Relaxed structures: WSi2 on InGaAs2(001)

The contact is strained to fit the semiconductor's face, in one or more orientations, and the learned potential PET-MAD chose the terminations. DFT then relaxed each cell, with the semiconductor's middle held.

A periodic cell with two interfaces (As36Ga16In20Si50W25), relaxed in r2SCAN:
147
Lattice="-8.3083 0 0 -4.1541 -8.3083 0 -0.7018 -3.4899 42.2095" pbc="T T T"
As -6.231 -4.154 0
As -2.077 -4.154 0
As -6.231 0 0
As -2.077 0 0
In -10.385 -6.231 1.597
In -6.231 -6.231 1.597
In -6.231 -2.077 1.597
In -2.077 -2.077 1.597
As -8.308 -6.231 3.195
As -4.154 -6.231 3.195
As -8.308 -2.077 3.195
As -4.154 -2.077 3.195
Ga -8.308 -8.308 4.557
Ga -4.154 -8.308 4.557
Ga -8.308 -4.154 4.557
Ga -4.154 -4.154 4.557
As -10.388 -8.306 5.914
As -6.233 -8.33 5.92
As -6.235 -4.171 5.91
As -2.078 -4.156 5.921
In -6.242 -6.252 7.512
In -10.393 -6.232 7.524
In -6.246 -2.087 7.491
In -2.084 -2.091 7.543
As -4.171 -6.255 9.108
As -8.312 -6.247 9.114
As -8.294 -2.098 9.118
As -4.192 -2.098 9.101
Ga -8.36 -8.331 10.466
Ga -4.142 -8.33 10.484
Ga -8.274 -4.175 10.492
Ga -4.207 -4.176 10.463
As -6.264 -8.368 11.795
As -2.104 -4.164 11.778
As -10.395 -8.343 11.899
As -6.22 -4.176 11.935
In -10.334 -6.183 13.45
In -2.053 -2.127 13.43
In -6.168 -6.356 13.485
In -6.053 -2.092 13.639
Si -8.271 -8.913 15.341
Si -4.113 -7.208 15.304
Si -8.269 -5.565 15.287
Si -4.128 -3.88 15.337
Si -8.288 -2.24 15.277
W -10.699 -8.898 16.264
W -6.551 -7.21 16.271
W -2.399 -5.572 16.276
W -6.542 -3.89 16.261
W -2.4 -2.237 16.292
Si -4.796 -8.885 17.134
Si -8.948 -7.219 17.131
Si -4.792 -5.56 17.139
Si -8.949 -3.901 17.137
Si -4.785 -2.237 17.164
Si -7.173 -8.884 18.147
Si -11.326 -7.228 18.138
Si -7.171 -5.563 18.131
Si -3.019 -3.903 18.15
Si -7.168 -2.244 18.126
W -9.565 -8.884 19.167
W -5.407 -7.222 19.164
W -9.559 -5.565 19.164
W -5.41 -3.901 19.17
W -1.247 -2.24 19.162
Si -11.955 -8.886 20.113
Si -7.799 -7.222 20.115
Si -3.646 -5.563 20.114
Si -7.799 -3.901 20.116
Si -3.644 -2.239 20.119
Si -6.008 -8.887 21.091
Si -10.163 -7.228 21.093
Si -6.009 -5.566 21.093
Si -1.853 -3.903 21.093
Si -6.009 -2.24 21.092
W -8.394 -8.886 22.083
W -4.24 -7.225 22.085
W -8.395 -5.563 22.083
W -4.239 -3.903 22.087
W -8.395 -2.239 22.082
Si -10.781 -8.884 23.075
Si -6.625 -7.227 23.078
Si -2.473 -5.562 23.079
Si -6.625 -3.898 23.08
Si -2.472 -2.241 23.077
Si -8.987 -7.228 24.047
Si -4.833 -5.563 24.045
Si -8.986 -3.897 24.05
Si -4.834 -8.886 24.051
Si -4.832 -2.238 24.052
W -7.224 -8.887 25.007
W -3.07 -7.227 25.011
W -7.224 -5.562 25.008
W -3.07 -3.9 25.011
W -7.224 -2.236 25.007
Si -9.623 -8.891 26.022
Si -5.454 -7.221 26.04
Si -9.621 -5.561 26.008
Si -5.452 -3.9 26.043
Si -1.314 -2.231 26.027
Si -7.855 -7.266 27.011
Si -3.688 -5.565 27.038
Si -7.854 -3.864 27.01
Si -7.838 -10.54 27.067
Si -11.994 -8.898 27.06
W -10.232 -10.582 27.923
W -6.076 -8.848 27.923
W -10.245 -7.228 27.916
W -6.097 -5.562 27.876
W -1.935 -3.9 27.915
Si -8.537 -5.564 28.742
Si -12.755 -10.571 28.881
Si -8.605 -8.866 28.882
Si -4.447 -7.208 28.878
Si -4.452 -3.919 28.879
As -6.952 -8.247 30.359
As -11.063 -7.385 30.414
As -2.759 -3.736 30.409
As -6.942 -2.872 30.36
In -7.012 -5.56 31.254
In -6.94 -10.046 32.145
In -11.094 -9.383 32.146
In -2.811 -5.56 32.263
As -8.809 -5.563 33.427
As -5.126 -5.563 33.405
As -9.016 -9.721 33.673
As -4.862 -9.716 33.673
Ga -8.958 -7.584 34.923
Ga -4.928 -7.575 34.913
Ga -4.925 -3.553 34.914
Ga -8.957 -3.543 34.924
As -11.097 -7.615 36.238
As -2.787 -3.517 36.239
As -6.94 -7.631 36.326
As -6.937 -3.502 36.326
In -11.087 -9.721 37.887
In -6.933 -9.721 37.887
In -6.933 -5.567 37.887
In -2.779 -5.567 37.887
As -9.01 -9.721 39.484
As -4.856 -9.721 39.484
As -9.01 -5.567 39.484
As -4.856 -5.567 39.484
Ga -9.01 -7.644 40.847
Ga -4.856 -7.644 40.847
Ga -9.01 -3.49 40.847
Ga -4.856 -3.49 40.847

A periodic cell with two interfaces (As55Ga24In30Si62W32), relaxed in r2SCAN:
203
Lattice="8.3083 0 0 0 12.4624 0 1.8539 1.4775 39.3651" pbc="T T T"
As 2.077 0 0
As 6.231 0 0
As 2.077 4.154 0
As 6.231 4.154 0
As 2.077 8.308 0
As 6.231 8.308 0
In 2.077 2.077 1.597
In 6.231 2.077 1.597
In 2.077 6.231 1.597
In 6.231 6.231 1.597
In 2.077 10.385 1.597
In 6.231 10.385 1.597
As 4.154 2.077 3.195
As 8.308 2.077 3.195
As 4.154 6.231 3.195
As 8.308 6.231 3.195
As 4.154 10.385 3.195
As 8.308 10.385 3.195
Ga 4.154 4.154 4.557
Ga 8.308 4.154 4.557
Ga 4.154 8.308 4.557
Ga 8.308 8.308 4.557
Ga 4.154 12.462 4.557
Ga 8.308 12.462 4.557
As 6.232 4.142 5.92
As 2.078 4.159 5.92
As 2.078 8.295 5.92
As 6.232 8.318 5.919
As 2.076 12.46 5.919
As 6.233 12.458 5.92
In 2.076 2.081 7.511
In 6.237 2.064 7.526
In 2.081 6.226 7.536
In 6.23 6.23 7.497
In 2.077 10.374 7.508
In 6.238 10.39 7.532
As 4.15 2.058 9.109
As 8.318 2.079 9.119
As 4.174 6.228 9.11
As 8.292 6.226 9.11
As 4.147 10.391 9.111
As 8.323 10.37 9.12
Ga 4.181 4.135 10.456
Ga 8.286 4.162 10.486
Ga 4.174 8.316 10.466
Ga 8.297 8.287 10.491
Ga 4.127 12.455 10.498
Ga 8.351 12.455 10.467
As 2.095 4.137 11.798
As 2.093 8.33 11.825
As 6.258 12.447 11.786
As 6.218 4.144 11.896
As 6.223 8.289 11.884
As 2.063 12.457 11.937
In 2.225 6.221 13.401
In 6.152 2 13.465
In 1.969 2.133 13.526
In 6.158 10.421 13.457
In 5.88 6.218 13.567
In 1.933 10.346 13.567
As 8.229 6.156 15.081
Si 4.116 1.478 15.286
Si 8.268 2.994 15.323
Si 8.268 9.317 15.335
Si 4.119 10.83 15.285
Si 8.288 12.381 15.333
Si 4.129 4.584 15.358
Si 4.125 7.736 15.369
W 6.532 1.487 16.316
W 2.373 3.026 16.31
W 6.53 4.604 16.296
W 2.387 6.158 16.294
W 6.53 7.708 16.299
W 2.37 9.285 16.315
W 6.532 10.824 16.321
W 2.366 12.384 16.299
Si 8.908 1.476 17.22
Si 4.758 3.024 17.207
Si 8.922 4.584 17.223
Si 4.753 6.155 17.227
Si 8.921 7.726 17.226
Si 4.758 9.289 17.215
Si 8.906 10.837 17.229
Si 4.764 12.387 17.211
Si 2.984 1.478 18.227
Si 7.139 3.039 18.233
Si 2.988 4.598 18.236
Si 7.137 6.154 18.22
Si 2.988 7.712 18.239
Si 7.137 9.273 18.239
Si 2.983 10.834 18.23
Si 7.141 12.388 18.248
W 5.358 1.484 19.266
W 1.206 3.039 19.258
W 5.359 4.596 19.262
W 1.201 6.154 19.251
W 5.358 7.712 19.259
W 1.204 9.273 19.264
W 5.354 10.832 19.267
W 1.207 12.387 19.269
Si 7.725 1.484 20.26
Si 3.573 3.035 20.258
Si 7.724 4.597 20.257
Si 3.57 6.152 20.262
Si 7.722 7.713 20.262
Si 3.571 9.275 20.262
Si 7.722 10.829 20.264
Si 3.573 12.392 20.262
Si 1.785 1.482 21.252
Si 5.94 3.037 21.258
Si 1.78 4.595 21.252
Si 5.931 6.152 21.251
Si 1.778 7.714 21.251
Si 5.931 9.274 21.254
Si 1.779 10.832 21.258
Si 5.94 12.391 21.26
W 8.309 3.034 22.249
W 8.305 6.15 22.243
W 4.148 7.713 22.247
W 8.305 9.276 22.248
W 4.156 1.483 22.257
W 4.15 4.587 22.264
W 4.151 10.84 22.266
W 8.309 12.395 22.254
Si 6.514 1.483 23.325
Si 2.374 3.034 23.265
Si 6.522 4.583 23.272
Si 2.363 6.153 23.281
Si 6.519 7.713 23.259
Si 2.363 9.273 23.281
Si 6.522 10.844 23.275
Si 2.374 12.393 23.267
Si 8.926 1.482 24.276
Si 8.906 4.595 24.308
Si 4.756 6.119 24.287
Si 8.898 7.714 24.308
Si 4.756 9.308 24.287
Si 8.906 10.832 24.31
Si 4.757 3.01 24.351
Si 4.758 12.417 24.352
W 2.959 1.483 25.248
W 7.154 3.022 25.225
W 2.972 4.601 25.225
W 7.135 6.144 25.19
W 2.983 7.713 25.167
W 7.135 9.282 25.191
W 2.972 10.826 25.225
W 7.154 12.406 25.226
Si 5.416 7.713 26.112
Si 1.242 3.027 26.185
Si 5.474 4.616 26.208
Si 1.304 6.157 26.201
Si 1.305 9.269 26.202
Si 5.474 10.811 26.209
Si 1.243 12.401 26.185
As 6.471 1.484 27.241
As 4.048 1.482 27.576
As 3.792 5.097 27.695
As 7.937 5.847 27.731
As 7.937 9.578 27.732
As 3.792 10.329 27.695
In 3.974 7.713 28.618
In 8.078 3.369 28.709
In 8.08 12.057 28.707
In 3.925 3.27 29.512
In 8.062 7.713 29.501
In 3.926 12.156 29.512
As 2.055 7.711 30.63
As 1.655 3.485 30.702
As 6.185 3.52 30.712
As 5.787 7.711 30.686
As 1.656 11.937 30.701
As 6.186 11.902 30.711
Ga 1.836 5.638 32.026
Ga 1.836 9.783 32.026
Ga 1.767 1.479 32.139
Ga 6.056 1.479 32.109
Ga 5.963 5.619 32.053
Ga 5.963 9.803 32.052
As 3.919 1.478 33.421
As 3.899 5.605 33.433
As 8.065 5.653 33.413
As 3.899 9.813 33.433
As 8.065 9.765 33.413
As 8.061 1.478 33.524
In 3.931 3.555 35.042
In 8.085 3.555 35.042
In 3.931 7.709 35.042
In 8.085 7.709 35.042
In 3.931 11.863 35.042
In 8.085 11.863 35.042
As 1.854 3.555 36.64
As 6.008 3.555 36.64
As 1.854 7.709 36.64
As 6.008 7.709 36.64
As 1.854 11.863 36.64
As 6.008 11.863 36.64
Ga 1.854 1.477 38.002
Ga 6.008 1.477 38.002
Ga 1.854 5.632 38.002
Ga 6.008 5.632 38.002
Ga 1.854 9.786 38.002
Ga 6.008 9.786 38.002

A periodic cell with two interfaces (As45Ga20In20Si55W24), relaxed in r2SCAN:
164
Lattice="4.1541 8.3083 0 -8.3083 4.1541 0 -2.5956 -0.2026 38.8145" pbc="T T T"
As -6.231 4.154 0
As -2.077 4.154 0
As 2.077 4.154 0
As -2.077 8.308 0
As 2.077 8.308 0
In -2.077 2.077 1.597
In -6.231 6.231 1.597
In -2.077 6.231 1.597
In 2.077 6.231 1.597
In -2.077 10.385 1.597
As -4.154 2.077 3.195
As 0 2.077 3.195
As -4.154 6.231 3.195
As 0 6.231 3.195
As -4.154 10.385 3.195
Ga -8.308 4.154 4.557
Ga -4.154 4.154 4.557
Ga 0 4.154 4.557
Ga -4.154 8.308 4.557
Ga 0 8.308 4.557
As -6.245 4.153 5.911
As -2.06 4.151 5.916
As -6.232 8.315 5.932
As -2.092 8.316 5.923
As 2.092 8.31 5.901
In -2.021 2.065 7.511
In -6.282 6.221 7.522
In -2.059 6.229 7.516
In 2.144 6.258 7.525
In -2.142 10.396 7.529
As -4.154 2.087 9.016
As -4.178 6.128 9.063
As 0.054 6.355 9.071
As -0.012 2.036 9.197
As -4.151 10.399 9.233
Ga 0.024 4.256 10.353
Ga -4.164 8.183 10.405
Ga -4.192 4.046 10.475
Ga 0.031 8.442 10.472
Ga -8.289 4.148 10.75
As -2.065 4.445 11.633
As -6.248 8.128 11.709
As -2.052 8.211 11.763
As 1.956 8.558 12.027
As -6.122 4.041 12.11
Si -5.932 6.201 13.132
Si -2.083 6.34 13.297
Si -1.553 3.421 13.659
Si 1.453 6.994 13.683
Si -2.962 9.225 13.705
Si -5.86 9.078 13.892
Si -3.835 3.058 14.247
Si -7.888 5.172 14.232
W -2.12 1.065 14.743
W -6.353 3.062 14.78
W -4.237 7.256 14.793
W -0.136 5.2 14.859
Si -4.779 11.38 15.263
Si -2.716 5.183 15.396
Si -6.88 7.326 15.372
Si -0.561 9.358 15.366
Si -5.298 5.149 15.973
Si 0.843 7.279 16.041
Si -1.121 3.093 16.142
Si -3.231 9.313 16.109
W -7.911 5.192 16.741
W -1.669 7.256 16.74
W -5.817 9.342 16.726
W -3.745 3.061 16.77
Si -4.272 7.249 17.317
Si -2.174 1.02 17.361
Si -6.339 3.123 17.359
Si -0.1 5.197 17.352
Si -2.712 5.171 17.99
Si -6.855 7.237 17.989
Si -0.645 9.324 18.008
Si -4.793 11.402 17.98
W -1.152 3.113 18.698
W -5.303 5.172 18.656
W 0.941 7.274 18.668
W -3.225 9.352 18.681
Si -3.733 3.128 19.324
Si -7.888 5.209 19.313
Si -1.665 7.273 19.261
Si -5.811 9.354 19.269
Si -0.111 5.177 19.93
Si -4.269 7.245 19.939
Si -2.193 1.022 19.992
Si -6.345 3.103 19.971
W -2.713 5.204 20.588
W -6.837 7.267 20.586
W -0.624 9.342 20.633
W -4.78 11.436 20.617
Si -1.137 3.142 21.279
Si -5.288 5.214 21.263
Si 0.939 7.293 21.261
Si -3.212 9.364 21.284
Si -3.756 3.11 21.899
Si -7.915 5.202 21.9
Si -1.656 7.263 21.898
Si -5.799 9.343 21.894
W -0.08 5.195 22.468
W -2.181 1.051 22.647
W -6.338 3.127 22.568
W -4.254 7.275 22.586
Si -2.708 5.207 23.138
Si -6.832 7.283 23.178
Si -4.779 11.455 23.24
Si -0.656 9.382 23.276
Si 0.991 7.243 23.838
Si -1.138 3.114 23.9
Si -5.33 5.21 23.888
Si -3.15 9.371 23.949
W -3.735 3.208 24.419
W -7.843 5.233 24.429
W -1.624 7.137 24.445
W -5.82 9.347 24.44
Si 0.073 5.348 24.965
Si -3.971 7.389 25.087
Si -6.368 3.317 25.222
Si -3.087 1.043 25.391
Si -2.199 4.739 25.624
Si -7.359 7.329 25.771
Si -4.514 11.1 25.82
As -9.351 4.94 26.484
As -0.592 8.158 26.684
As -4.733 3.68 26.888
As -5.324 8.048 26.858
As -0.671 4.048 27.415
In -4.653 5.853 28.385
In -4.513 10.322 28.375
In -4.824 1.703 28.559
In -0.266 6.333 28.575
In -8.958 6.021 28.867
As -2.546 6.085 30.023
As -6.682 5.989 30.126
As -2.646 10.168 30.23
As -6.551 10.252 30.156
As -2.787 1.815 30.267
Ga -2.605 4.003 31.47
Ga -6.729 8.118 31.472
Ga -2.644 8.061 31.526
Ga -6.728 3.955 31.555
Ga 1.562 8.079 31.615
As -0.515 3.956 32.838
As -8.804 3.961 32.917
As -4.65 3.966 32.891
As -4.695 8.099 32.895
As -0.556 8.085 32.899
In -4.673 1.875 34.492
In -8.827 6.029 34.492
In -4.673 6.029 34.492
In -0.519 6.029 34.492
In -4.673 10.183 34.492
As -2.596 1.875 36.089
As -6.75 6.029 36.089
As -2.596 6.029 36.089
As -6.75 10.183 36.089
As -2.596 10.183 36.089
Ga -6.75 3.952 37.452
Ga -2.596 3.952 37.452
Ga -6.75 8.106 37.452
Ga -2.596 8.106 37.452
Ga 1.559 8.106 37.452
